Relaxed point defects in CsCuPdS5 (P21/m)

Each is one defect in a periodic cell, named by the atoms that it adds and removes. Nearby atoms may have rearranged, and its site needn't be the most stable one. Unless it was free, the lattice is the bulk crystal's, which may come from another functional.

One Cs vacancy (Cs7Cu8Pd8S40, charge -1), relaxed in r2SCAN+rVV10:
63
Lattice="-4.3568 6.8346 -8.7281 -4.3568 -6.8346 -8.7281 -12.2629 0 -0.0574" pbc="T T T"
S -16.52 0.11 -15.802
S -10.328 0.113 -15.765
S -8.14 -1.666 -14.267
S -14.267 -1.702 -14.24
Cs -14.113 1.71 -13.633
Cs -17.364 -1.663 -12.657
Cs -11.135 -1.678 -12.632
S -17.196 1.704 -12.033
S -10.978 1.701 -11.959
S -14.952 -3.316 -10.492
S -14.955 -0.102 -10.494
S -14.954 3.518 -10.491
S -8.826 -3.321 -10.426
S -8.837 -0.107 -10.434
S -8.835 3.516 -10.437
S -13.674 -1.709 -10.074
S -13.671 5.126 -10.074
S -11.563 -5.128 -10
S -5.416 -5.128 -9.993
S -7.558 -1.707 -10.006
S -11.534 1.708 -10.012
S -5.409 1.705 -10.01
S -7.561 5.121 -10.004
Cu -13.859 1.709 -9.762
Cu -7.724 1.706 -9.755
Cu -13.885 -5.126 -9.714
Cu -7.732 -5.127 -9.7
Pd -16.612 -3.413 -8.809
Pd -16.613 0.003 -8.801
Pd -16.615 3.414 -8.804
Pd -10.494 -6.828 -8.747
Pd -10.493 -3.425 -8.747
Pd -10.488 -0.003 -8.744
Pd -10.481 3.416 -8.741
Cu -13.238 -1.715 -7.815
Cu -7.096 -1.739 -7.758
Cu -13.239 5.128 -7.814
Cu -7.095 5.148 -7.758
S -15.556 -1.712 -7.554
S -15.557 5.128 -7.555
S -7.26 -5.128 -7.45
S -9.427 -1.716 -7.488
S -13.437 1.706 -7.501
S -7.288 1.705 -7.49
S -9.428 5.137 -7.488
S -13.466 -5.128 -7.448
S -12.163 -3.53 -7.077
S -12.164 0.1 -7.069
S -6.015 0.096 -7.059
S -12.162 3.315 -7.073
S -6.015 3.316 -7.06
S -5.97 -3.534 -7.035
S -9.911 -1.713 -5.512
S -3.782 -1.747 -5.539
Cs -9.807 1.711 -4.912
Cs -3.682 1.707 -4.87
Cs -13.008 -1.762 -3.929
Cs -6.776 -1.752 -3.904
S -12.853 1.705 -3.303
S -6.731 1.704 -3.248
S -10.595 -0.105 -1.764
S -4.472 -0.1 -1.699
Pd -12.257 -0.008 -0.083

One Cu vacancy (Cs8Cu7Pd8S40, charge -1), loosely relaxed in r2SCAN+rVV10:
63
Lattice="-4.3568 6.8346 -8.7281 -4.3568 -6.8346 -8.7281 -12.2629 0 -0.0574" pbc="T T T"
S -16.506 0.1 -15.793
S -10.366 0.095 -15.785
S -14.256 -1.694 -14.269
S -8.12 -1.698 -14.224
Cs -14.147 1.711 -13.651
Cs -8.005 1.713 -13.477
Cs -17.302 -1.701 -12.612
Cs -11.163 -1.724 -12.627
S -17.121 1.704 -11.98
S -11.102 1.702 -11.969
S -14.94 -3.317 -10.469
S -14.932 -0.105 -10.468
S -14.932 3.523 -10.467
S -8.833 -3.344 -10.44
S -8.859 -0.092 -10.433
S -8.858 3.502 -10.43
S -7.617 -1.662 -10.06
S -7.62 5.077 -10.058
S -11.564 -5.128 -10.008
S -5.406 -5.128 -9.992
S -13.656 -1.715 -10.048
S -11.548 1.709 -9.988
S -5.41 1.704 -9.966
S -13.654 5.134 -10.049
Cu -13.874 -5.127 -9.723
Cu -7.716 -5.126 -9.721
Cu -13.86 1.71 -9.729
Pd -10.496 -6.828 -8.761
Pd -16.606 -3.421 -8.791
Pd -10.495 -3.427 -8.759
Pd -16.595 0.007 -8.789
Pd -10.497 -0.004 -8.755
Pd -16.6 3.41 -8.795
Pd -10.496 3.421 -8.749
Cu -13.24 -1.712 -7.785
Cu -7.102 -1.713 -7.812
Cu -13.241 5.126 -7.786
Cu -7.101 5.127 -7.813
S -7.287 1.707 -7.613
S -13.433 -5.129 -7.467
S -7.28 -5.128 -7.473
S -15.554 -1.716 -7.531
S -9.428 -1.709 -7.521
S -13.443 1.706 -7.47
S -15.555 5.132 -7.533
S -9.426 5.13 -7.52
S -12.15 -3.521 -7.067
S -6.009 -3.514 -7.057
S -12.16 0.1 -7.057
S -6.042 0.124 -7.094
S -12.163 3.315 -7.058
S -6.043 3.291 -7.094
S -9.899 -1.72 -5.541
S -3.762 -1.714 -5.495
Cs -9.77 1.711 -4.984
Cs -3.707 1.712 -4.88
Cs -12.945 -1.725 -3.883
Cs -6.805 -1.705 -3.897
S -12.833 1.706 -3.298
S -6.761 1.704 -3.26
S -10.585 -0.104 -1.743
S -4.476 -0.076 -1.714
Pd -12.251 0.001 -0.064

One Pd vacancy (Cs8Cu8Pd7S40, charge +2), loosely relaxed in r2SCAN+rVV10:
63
Lattice="-4.3568 6.8346 -8.7281 -4.3568 -6.8346 -8.7281 -12.2629 0 -0.0574" pbc="T T T"
S -16.519 0.091 -15.816
S -10.38 0.123 -15.806
S -14.247 -1.719 -14.276
S -8.018 -1.724 -14.319
Cs -14.162 1.701 -13.634
Cs -8.051 1.705 -13.608
Cs -17.269 -1.697 -12.622
Cs -11.151 -1.69 -12.644
S -17.231 1.721 -11.997
S -11.098 1.718 -11.956
S -14.956 -3.341 -10.453
S -8.84 -3.297 -10.468
S -14.954 -0.111 -10.468
S -8.837 -0.09 -10.451
S -14.939 3.497 -10.482
S -8.825 3.529 -10.428
S -13.687 -1.721 -10.075
S -7.563 -1.693 -10.051
S -13.708 5.142 -10.075
S -11.545 -5.121 -10.012
S -11.558 1.714 -9.992
S -5.432 1.714 -9.978
S -7.552 5.134 -10.016
S -5.46 -5.072 -9.925
Cu -13.848 -5.183 -9.746
Cu -7.737 -5.092 -9.677
Cu -13.869 1.69 -9.704
Cu -7.751 1.707 -9.678
Pd -10.489 -6.831 -8.751
Pd -10.486 -3.417 -8.772
Pd -10.487 -0.001 -8.758
Pd -16.593 3.401 -8.798
Pd -10.49 3.421 -8.754
Pd -4.378 -3.394 -8.73
Pd -4.358 0.002 -8.731
Cu -13.223 -1.708 -7.841
Cu -7.108 -1.692 -7.812
Cu -13.233 5.089 -7.845
Cu -7.125 5.183 -7.775
S -15.51 5.071 -7.593
S -13.419 -5.137 -7.504
S -15.542 -1.712 -7.544
S -9.418 -1.718 -7.525
S -13.414 1.692 -7.465
S -9.427 5.117 -7.509
S -7.27 -5.145 -7.443
S -7.286 1.722 -7.445
S -12.148 -3.529 -7.093
S -12.139 0.089 -7.067
S -6.022 0.109 -7.05
S -12.133 3.294 -7.053
S -6.014 3.341 -7.072
S -6.032 -3.502 -7.048
S -9.877 -1.719 -5.56
S -3.743 -1.716 -5.526
Cs -9.818 1.691 -4.879
Cs -3.709 1.703 -4.903
Cs -12.924 -1.707 -3.908
Cs -6.807 -1.704 -3.887
S -12.954 1.731 -3.201
S -6.726 1.721 -3.246
S -10.595 -0.123 -1.712
S -4.458 -0.096 -1.694

One Pd vacancy (Cs8Cu8Pd7S40, charge -2), loosely relaxed in r2SCAN+rVV10:
63
Lattice="-4.3568 6.8346 -8.7281 -4.3568 -6.8346 -8.7281 -12.2629 0 -0.0574" pbc="T T T"
S -16.524 0.078 -15.819
S -10.713 0.163 -15.483
S -14.312 -1.725 -14.264
S -8.182 -1.743 -14.141
Cs -8.07 1.661 -13.721
Cs -14.154 1.688 -13.634
Cs -17.336 -1.717 -12.636
Cs -11.217 -1.717 -12.571
S -17.234 1.717 -12.041
S -11.077 1.704 -11.985
S -14.95 -3.351 -10.486
S -14.955 -0.118 -10.471
S -8.833 -0.07 -10.455
S -8.855 -3.297 -10.447
S -14.926 3.499 -10.404
S -8.799 3.54 -10.441
S -5.41 -5.088 -10.06
S -13.683 -1.728 -10.055
S -11.521 -5.111 -10.015
S -7.576 -1.693 -10.043
S -11.546 1.708 -10.008
S -5.406 1.722 -9.991
S -13.564 5.034 -10.034
S -7.536 5.156 -9.979
Cu -13.844 -5.168 -9.795
Cu -7.666 -5.093 -9.798
Cu -13.862 1.67 -9.714
Cu -7.715 1.727 -9.728
Pd -16.627 -3.421 -8.818
Pd -10.495 -3.404 -8.759
Pd -10.485 -0.001 -8.762
Pd -10.477 3.403 -8.759
Pd -4.361 0 -8.735
Pd -4.341 3.419 -8.692
Cu -13.257 -1.728 -7.795
Cu -7.115 -1.676 -7.802
Cu -13.304 5.09 -7.725
Cu -7.128 5.172 -7.728
S -13.44 -5.157 -7.542
S -7.417 -5.035 -7.487
S -15.567 -1.714 -7.531
S -9.43 -1.708 -7.509
S -13.402 1.691 -7.473
S -7.284 1.728 -7.468
S -15.56 5.094 -7.462
S -9.451 5.11 -7.504
S -12.175 -3.542 -7.08
S -6.049 -3.505 -7.116
S -12.14 0.069 -7.07
S -12.119 3.292 -7.073
S -6.021 0.112 -7.046
S -6.024 3.355 -7.033
S -9.898 -1.705 -5.532
S -3.739 -1.712 -5.481
Cs -9.757 1.715 -4.947
Cs -3.639 1.717 -4.884
Cs -6.816 -1.689 -3.888
Cs -12.905 -1.66 -3.797
S -12.792 1.749 -3.381
S -6.662 1.723 -3.256
S -10.26 -0.16 -2.035
S -4.452 -0.078 -1.702
Pd -6.13 0.001 -0.03

One Pd vacancy (Cs8Cu8Pd7S40, charge +1, atomic moments summing to 0.8 μB), relaxed in r2SCAN+rVV10:
63
Lattice="-4.3568 6.8346 -8.7281 -4.3568 -6.8346 -8.7281 -12.2629 0 -0.0574" pbc="T T T"
S -16.516 0.093 -15.823
S -10.38 0.113 -15.788
S -14.267 -1.721 -14.263
S -8.044 -1.723 -14.306
Cs -14.152 1.7 -13.634
Cs -8.037 1.712 -13.613
Cs -17.276 -1.7 -12.614
Cs -11.163 -1.693 -12.638
S -17.209 1.71 -12.011
S -11.074 1.715 -11.968
S -14.955 -3.335 -10.455
S -8.834 -3.298 -10.462
S -14.953 -0.104 -10.468
S -8.832 -0.087 -10.452
S -14.944 3.507 -10.468
S -8.827 3.531 -10.428
S -13.685 -1.717 -10.068
S -13.7 5.15 -10.077
S -11.541 -5.122 -10.015
S -7.556 -1.693 -10.045
S -11.552 1.712 -10
S -5.424 1.71 -9.987
S -7.551 5.137 -10.011
S -5.437 -5.092 -9.937
Cu -13.85 -5.17 -9.759
Cu -7.721 -5.088 -9.687
Cu -13.867 1.699 -9.72
Cu -7.745 1.715 -9.695
Pd -10.479 -3.422 -8.763
Pd -16.622 -0.001 -8.792
Pd -10.486 -0.003 -8.764
Pd -16.6 3.394 -8.784
Pd -4.373 -3.4 -8.729
Pd -10.493 3.42 -8.75
Cu -13.227 -1.714 -7.828
Cu -7.11 -1.701 -7.799
Cu -13.25 5.09 -7.835
Cu -7.125 5.172 -7.76
S -15.535 5.094 -7.587
S -13.427 -5.137 -7.507
S -15.549 -1.707 -7.537
S -9.424 -1.71 -7.516
S -13.421 1.693 -7.474
S -7.285 1.718 -7.455
S -9.435 5.124 -7.501
S -7.273 -5.15 -7.444
S -12.15 -3.532 -7.091
S -12.14 0.09 -7.074
S -6.02 0.102 -7.052
S -12.143 3.298 -7.057
S -6.018 3.337 -7.061
S -6.03 -3.507 -7.049
S -9.9 -1.719 -5.547
S -3.764 -1.711 -5.514
Cs -9.81 1.69 -4.882
Cs -3.699 1.701 -4.905
Cs -12.935 -1.713 -3.905
Cs -6.82 -1.701 -3.886
S -6.708 1.718 -3.254
S -12.929 1.724 -3.218
S -10.592 -0.113 -1.733
S -4.455 -0.089 -1.703
Pd -6.128 -0.002 -0.036

One S vacancy (Cs8Cu8Pd8S39, charge +2), loosely relaxed in r2SCAN+rVV10:
63
Lattice="-4.3568 6.8346 -8.7281 -4.3568 -6.8346 -8.7281 -12.2629 0 -0.0574" pbc="T T T"
S -10.355 0.119 -15.763
S -16.256 -0.148 -15.561
S -14.844 -1.344 -14.565
S -8.162 -1.71 -14.23
Cs -7.75 1.709 -13.873
Cs -13.981 1.714 -13.452
Cs -11.229 -1.707 -12.653
Cs -17.463 -1.745 -12.461
S -17.107 1.705 -11.997
S -10.903 1.706 -12.008
S -14.934 -0.139 -10.465
S -8.817 -0.088 -10.471
S -8.822 3.509 -10.469
S -14.936 3.561 -10.464
S -14.927 -3.319 -10.437
S -8.839 -3.324 -10.435
S -11.541 1.712 -10.086
S -5.404 -5.124 -9.981
S -13.634 -1.724 -10.023
S -7.587 -1.709 -9.964
S -5.367 1.708 -9.979
S -13.635 5.148 -10.029
S -7.589 5.129 -9.965
Cu -13.784 -5.124 -9.935
S -11.56 -5.123 -9.754
Cu -13.881 1.711 -9.799
Cu -7.688 1.712 -9.757
Cu -7.711 -5.126 -9.72
Pd -16.598 -6.82 -8.778
Pd -16.598 -3.433 -8.771
Pd -16.585 -0.014 -8.786
Pd -10.491 0.058 -8.801
Pd -16.585 3.426 -8.782
Pd -10.495 3.365 -8.795
Pd -10.426 -3.39 -8.719
Pd -10.431 6.808 -8.721
Cu -13.246 -1.737 -7.772
Cu -7.047 -1.71 -7.752
Cu -7.045 5.122 -7.753
Cu -13.247 5.16 -7.777
S -13.478 1.707 -7.561
S -7.294 -5.128 -7.461
S -15.546 -1.729 -7.515
S -9.389 -1.6 -7.549
S -7.274 1.707 -7.483
S -9.388 5.025 -7.549
S -15.548 5.152 -7.519
S -12.191 0.146 -7.142
S -12.2 3.278 -7.146
S -5.999 -3.537 -7.032
S -5.981 0.117 -7.044
S -5.983 3.297 -7.041
S -11.899 -3.268 -6.833
S -10.488 -2.069 -5.838
S -3.81 -1.709 -5.5
Cs -9.88 1.731 -4.995
Cs -3.703 1.709 -4.849
Cs -6.879 -1.717 -3.928
Cs -13.107 -1.675 -3.734
S -12.83 1.708 -3.282
S -6.935 1.707 -3.046
S -10.57 -0.093 -1.715
S -4.486 -0.091 -1.707

One S vacancy (Cs8Cu8Pd8S39, charge -2), loosely relaxed in r2SCAN+rVV10:
63
Lattice="-4.3568 6.8346 -8.7281 -4.3568 -6.8346 -8.7281 -12.2629 0 -0.0574" pbc="T T T"
S -16.53 0.05 -15.798
S -10.36 0.147 -15.818
S -8.037 -1.648 -14.255
S -14.229 -1.724 -14.241
Cs -7.968 1.775 -13.561
Cs -14.254 1.661 -13.536
Cs -11.109 -1.692 -12.696
Cs -17.237 -1.675 -12.55
S -11.088 1.727 -11.992
S -15.181 0.051 -10.621
S -14.847 -3.35 -10.527
S -14.944 3.434 -10.463
S -8.849 -3.31 -10.436
S -8.837 -0.067 -10.428
S -8.871 3.531 -10.443
S -13.14 -2.236 -10.185
S -5.42 1.861 -10.193
S -13.7 5.076 -10.123
S -7.565 5.124 -10.051
S -11.548 -5.171 -9.976
S -5.403 -5.108 -10.032
S -7.566 -1.691 -10.049
S -11.582 1.691 -10.013
Cu -7.649 1.748 -9.816
Cu -13.916 -5.205 -9.693
Cu -7.719 -5.111 -9.734
Cu -13.891 1.577 -9.723
Pd -16.572 -3.351 -8.901
Pd -4.492 0.159 -8.893
Pd -10.504 -0.014 -8.752
Pd -4.384 3.456 -8.771
Pd -10.493 6.802 -8.753
Pd -10.485 -3.438 -8.728
Pd -10.513 3.405 -8.749
Cu -13.192 -1.7 -7.997
Cu -13.235 5.088 -7.867
Cu -7.113 -1.663 -7.801
S -15.522 -1.59 -7.76
Cu -7.121 5.181 -7.8
S -15.551 5.128 -7.584
S -13.439 -5.148 -7.477
S -7.283 -5.066 -7.467
S -9.427 -1.722 -7.499
S -13.441 1.662 -7.505
S -7.389 1.777 -7.46
S -9.42 5.101 -7.496
S -5.967 -3.461 -7.111
S -12.167 0.062 -7.072
S -6.083 0.181 -7.087
S -12.176 3.288 -7.072
S -6.051 3.351 -7.113
S -12.17 -3.554 -7.039
S -3.65 -1.667 -5.669
S -9.881 -1.737 -5.511
Cs -9.809 1.709 -4.878
Cs -3.723 1.725 -4.944
Cs -6.73 -1.694 -3.975
Cs -12.946 -1.864 -3.877
S -12.906 1.651 -3.359
S -6.722 1.683 -3.226
S -10.595 -0.128 -1.794
S -4.477 -0.085 -1.722
Pd -12.251 0.012 -0.105

One S vacancy (Cs8Cu8Pd8S39, charge +1, atomic moments summing to 0.7 μB), relaxed in r2SCAN+rVV10:
63
Lattice="-4.3568 6.8346 -8.7281 -4.3568 -6.8346 -8.7281 -12.2629 0 -0.0574" pbc="T T T"
Pd -8.707 0.004 -17.423
S -10.367 0.119 -15.742
S -16.241 -0.166 -15.553
S -14.783 -1.334 -14.554
S -8.161 -1.681 -14.199
Cs -7.513 1.738 -14.204
Cs -14.109 1.921 -13.577
Cs -11.222 -1.693 -12.625
Cs -17.437 -1.761 -12.462
S -17.143 1.699 -11.992
S -10.944 1.693 -12.029
S -14.961 -0.124 -10.481
S -8.819 3.5 -10.491
S -14.94 -3.321 -10.427
S -8.874 -3.317 -10.369
S -8.816 -0.109 -10.447
S -14.94 3.54 -10.433
S -11.535 1.685 -10.091
S -5.427 -5.136 -9.96
S -13.666 -1.704 -10.036
S -7.575 -1.724 -9.985
S -5.387 1.718 -9.973
S -13.658 5.142 -10.001
S -7.578 5.135 -10.021
Cu -13.816 -5.139 -9.92
Cu -13.854 1.694 -9.8
Cu -7.69 1.708 -9.774
S -11.595 -5.147 -9.742
Cu -7.743 -5.13 -9.686
Pd -16.613 0.005 -8.783
Pd -10.496 0.008 -8.782
Pd -10.484 3.342 -8.805
Pd -16.603 3.432 -8.767
Pd -10.496 -3.391 -8.651
Pd -4.36 -3.416 -8.718
Pd -10.428 6.789 -8.734
Cu -13.222 -1.817 -7.766
Cu -7.104 -1.704 -7.751
Cu -7.028 5.131 -7.811
Cu -13.237 5.126 -7.749
S -13.463 1.663 -7.552
S -9.37 5.01 -7.569
S -15.572 -1.697 -7.523
S -9.431 -1.66 -7.481
S -7.298 1.706 -7.481
S -15.544 5.14 -7.49
S -7.302 -5.124 -7.441
S -12.19 0.062 -7.13
S -12.184 3.237 -7.147
S -12.17 -3.54 -7.032
S -6.019 -3.52 -7.032
S -6.014 0.115 -7.046
S -6.009 3.297 -7.038
S -3.802 -1.691 -5.501
S -9.939 -1.597 -5.526
Cs -9.867 1.809 -4.967
Cs -3.75 1.725 -4.818
Cs -12.97 -1.72 -3.893
Cs -6.828 -1.707 -3.879
S -12.859 1.678 -3.262
S -6.938 1.714 -3.034
S -10.599 -0.108 -1.699
S -4.495 -0.085 -1.727

One S vacancy (Cs8Cu8Pd8S39, charge -1, atomic moments summing to 0.7 μB), loosely relaxed in r2SCAN+rVV10:
63
Lattice="-4.3568 6.8346 -8.7281 -4.3568 -6.8346 -8.7281 -12.2629 0 -0.0574" pbc="T T T"
S -16.515 0.065 -15.806
S -10.376 0.119 -15.799
S -14.242 -1.714 -14.262
S -8.068 -1.67 -14.26
Cs -14.229 1.689 -13.58
Cs -7.991 1.751 -13.581
Cs -11.12 -1.696 -12.674
Cs -17.261 -1.678 -12.581
S -11.086 1.722 -11.998
S -15.081 0.016 -10.582
S -14.907 -3.365 -10.508
S -14.951 3.484 -10.464
S -8.849 -3.307 -10.45
S -8.81 -0.053 -10.433
S -8.828 3.505 -10.438
S -13.409 -1.998 -10.157
S -5.324 1.794 -10.191
S -7.568 -1.692 -10.05
S -13.683 5.107 -10.107
S -7.566 5.13 -10.051
S -11.558 -5.149 -9.994
S -5.42 -5.125 -10.03
S -11.562 1.701 -10.019
Cu -7.561 1.736 -9.831
Cu -13.887 -5.187 -9.714
Cu -7.737 -5.114 -9.738
Cu -13.887 1.653 -9.74
Pd -16.612 -3.384 -8.87
Pd -10.489 -0.004 -8.766
Pd -4.425 0.076 -8.848
Pd -10.491 3.401 -8.759
Pd -4.388 3.445 -8.766
Pd -10.493 6.812 -8.764
Pd -10.489 -3.43 -8.748
Cu -13.198 -1.721 -7.925
Cu -7.113 -1.686 -7.806
Cu -13.238 5.099 -7.849
Cu -7.117 5.153 -7.803
S -15.533 -1.647 -7.695
S -15.558 5.123 -7.582
S -13.429 -5.146 -7.486
S -7.294 -5.1 -7.477
S -9.429 -1.715 -7.509
S -13.431 1.684 -7.514
S -7.325 1.735 -7.487
S -9.427 5.115 -7.513
S -12.159 -3.542 -7.057
S -6 -3.489 -7.096
S -12.158 0.078 -7.09
S -6.036 0.136 -7.099
S -12.161 3.299 -7.084
S -6.037 3.337 -7.094
S -3.701 -1.675 -5.632
S -9.891 -1.726 -5.526
Cs -9.809 1.707 -4.918
Cs -3.716 1.729 -4.935
Cs -12.946 -1.837 -3.896
Cs -6.757 -1.697 -3.949
S -12.891 1.658 -3.349
S -6.735 1.702 -3.241
S -10.609 -0.124 -1.772
S -4.485 -0.092 -1.729
Pd -12.274 0.007 -0.09

One interstitial Cs atom (Cs9Cu8Pd8S40, charge +1), loosely relaxed in r2SCAN+rVV10:
65
Lattice="-4.3568 6.8346 -8.7281 -4.3568 -6.8346 -8.7281 -12.2629 0 -0.0574" pbc="T T T"
S -16.647 -0.002 -16.015
S -10.346 0.06 -15.885
S -14.341 -1.871 -14.277
S -8.177 -1.728 -14.315
Cs -8.098 1.66 -13.722
Cs -15.07 1.12 -13.511
Cs -11.214 -1.647 -12.655
Cs -17.458 -1.838 -12.616
S -17.635 1.643 -11.871
S -10.864 1.63 -11.825
S -14.914 -3.327 -10.572
S -15.115 3.446 -10.552
S -8.843 -3.272 -10.414
S -15.076 -0.141 -10.404
S -8.899 -0.099 -10.392
S -8.855 3.52 -10.408
S -13.762 4.997 -10.184
S -5.349 -5.155 -10.13
S -13.711 -1.688 -10.078
S -11.526 -5.1 -10.046
S -11.605 1.696 -9.954
S -7.529 5.082 -9.962
Cu -13.855 -5.17 -9.874
Cu -7.632 -5.046 -9.884
S -7.582 -1.663 -9.947
S -5.59 1.641 -9.812
Cu -13.96 1.695 -9.801
Cu -7.896 1.7 -9.531
Pd -16.569 -3.465 -8.912
Pd -10.527 -3.415 -8.739
Pd -4.452 -0.069 -8.664
Pd -10.577 0.006 -8.727
Pd -10.537 3.408 -8.741
Pd -4.449 3.368 -8.729
Cu -13.341 5.007 -7.932
Cu -13.293 -1.726 -7.82
S -7.234 -5.191 -7.663
Cu -7.146 -1.705 -7.731
Cu -7.144 5.062 -7.719
S -13.508 -5.165 -7.611
S -13.543 1.721 -7.557
S -15.61 5.079 -7.616
S -15.6 -1.764 -7.543
S -9.544 -1.674 -7.468
S -9.468 5.101 -7.503
S -7.351 1.685 -7.309
S -5.962 -3.571 -7.244
S -12.229 -3.57 -7.11
S -12.275 0.123 -7.062
S -12.231 3.28 -7.088
S -6.038 3.279 -6.967
S -6.069 0.069 -6.922
S -10.319 -1.516 -5.588
S -3.881 -1.799 -5.53
Cs -8.209 -3.647 -5.097
Cs -9.787 1.702 -4.914
Cs -3.632 1.681 -4.907
Cs -13.14 -1.758 -3.891
Cs -6.598 -1.241 -3.51
S -12.778 1.641 -3.424
S -6.653 1.914 -3.27
S -10.597 -0.158 -1.857
S -4.355 -0.073 -1.631
Pd -12.245 -0.039 -0.168
Pd -6.127 0.002 -0.063

One interstitial Cu atom (Cs8Cu9Pd8S40, charge +1), loosely relaxed in r2SCAN+rVV10:
65
Lattice="-4.3568 6.8346 -8.7281 -4.3568 -6.8346 -8.7281 -12.2629 0 -0.0574" pbc="T T T"
Pd -20.964 -0.004 -17.493
Pd -14.86 0.011 -17.438
S -10.376 0.076 -15.772
S -16.523 0.084 -15.742
S -8.153 -1.811 -14.237
S -14.308 -1.709 -14.233
Cs -14.132 1.689 -13.598
Cs -8.146 1.486 -13.453
Cs -17.346 -1.697 -12.623
Cs -11.185 -1.733 -12.632
S -17.227 1.753 -12.04
S -11.106 1.695 -11.919
S -14.978 -3.31 -10.511
S -14.989 -0.056 -10.508
S -8.833 -3.323 -10.425
S -8.853 -0.11 -10.392
S -14.925 3.531 -10.441
S -8.863 3.513 -10.421
S -13.701 -1.676 -10.15
S -11.544 -5.106 -9.982
S -5.413 -5.141 -9.976
S -7.567 -1.714 -10.003
S -5.448 1.758 -10.013
S -13.645 5.136 -10.022
S -7.594 5.122 -9.991
S -11.569 1.698 -9.949
Cu -13.845 -5.079 -9.755
Cu -7.738 -5.132 -9.695
Cu -13.882 1.706 -9.699
Cu -7.762 1.714 -9.68
Pd -16.628 -3.419 -8.815
Pd -4.394 0.067 -8.761
Pd -10.489 -3.379 -8.75
Pd -10.492 0.002 -8.703
Pd -10.505 3.42 -8.729
Pd -4.358 3.426 -8.733
Cu -12.977 -1.666 -8.033
Cu -7.11 -1.731 -7.752
Cu -13.233 5.12 -7.764
S -15.579 -1.652 -7.671
Cu -7.136 5.106 -7.743
S -13.46 -5.139 -7.48
S -7.28 -5.14 -7.45
S -9.418 -1.697 -7.47
S -15.553 5.107 -7.525
S -9.453 5.127 -7.471
S -13.44 1.704 -7.445
S -7.291 1.713 -7.445
S -6.024 0.093 -7.065
S -12.091 -3.528 -7.006
S -5.998 -3.536 -7.049
S -12.142 0.123 -7.006
S -12.156 3.307 -7.039
S -6.008 3.31 -7.038
Cu -14.223 -3.15 -6.427
S -3.581 -1.879 -5.536
S -9.939 -1.736 -5.511
Cs -9.776 1.706 -4.89
Cs -3.666 1.62 -4.844
Cs -6.787 -1.729 -3.918
Cs -12.873 -1.632 -3.695
S -12.826 1.732 -3.269
S -6.703 1.693 -3.221
S -10.558 -0.081 -1.693
S -4.502 -0.101 -1.676

One interstitial Cu atom (Cs8Cu9Pd8S40, charge -1), loosely relaxed in r2SCAN+rVV10:
65
Lattice="-4.3568 6.8346 -8.7281 -4.3568 -6.8346 -8.7281 -12.2629 0 -0.0574" pbc="T T T"
S -10.421 0.036 -15.852
S -16.51 0.118 -15.886
S -14.269 -1.693 -14.264
S -8.137 -1.868 -14.225
Cs -14.254 1.713 -13.61
Cs -8.393 1.38 -13.528
S -17.42 2.101 -12.848
Cs -11.179 -1.743 -12.6
Cs -17.334 -1.342 -12.617
S -11.236 1.678 -11.914
S -8.784 -3.327 -10.5
S -14.959 -3.243 -10.509
S -8.802 -0.091 -10.363
S -15.023 -0.028 -10.369
S -8.824 3.424 -10.403
S -14.969 3.513 -10.443
S -11.52 -5.136 -10.086
S -13.682 -1.63 -10.084
S -7.563 5.044 -10.054
S -5.405 -5.099 -10.012
S -7.532 -1.713 -10.028
S -5.254 1.637 -9.956
S -13.659 5.112 -10.027
S -11.587 1.691 -9.922
Cu -13.811 -5.015 -9.803
Cu -7.531 1.685 -9.767
Cu -7.724 -5.146 -9.746
Cu -13.889 1.739 -9.643
Pd -16.601 -6.822 -8.791
Pd -16.608 -3.437 -8.795
Pd -10.491 -3.429 -8.819
Pd -10.491 -0.018 -8.712
Pd -10.492 3.402 -8.721
Pd -4.35 3.402 -8.693
Pd -4.396 -0.001 -8.556
Cu -7.122 -1.758 -7.771
Cu -13.231 -1.696 -7.805
Cu -13.251 5.111 -7.774
Cu -7.141 5.055 -7.802
S -13.429 -5.118 -7.575
S -15.55 -1.75 -7.563
S -7.31 -5.161 -7.488
S -9.436 -1.746 -7.508
S -15.567 5.112 -7.523
S -9.439 5.131 -7.512
S -13.418 1.716 -7.405
S -7.338 1.691 -7.423
S -6.019 -3.56 -7.063
S -12.144 -3.516 -7.115
S -12.15 0.09 -7.016
S -6.097 0.052 -6.969
S -12.142 3.33 -7.009
S -6.033 3.274 -7.036
S -3.526 -1.95 -5.459
S -9.912 -1.735 -5.532
Cu -14.137 -3.358 -5.342
Cs -3.658 1.571 -4.897
Cs -9.79 1.715 -4.885
Cs -6.757 -1.763 -3.895
Cs -12.781 -1.369 -3.599
S -6.662 1.678 -3.333
S -12.847 1.97 -3.306
S -4.445 -0.141 -1.742
S -10.504 -0.043 -1.664
Pd -6.122 -0.005 -0.077
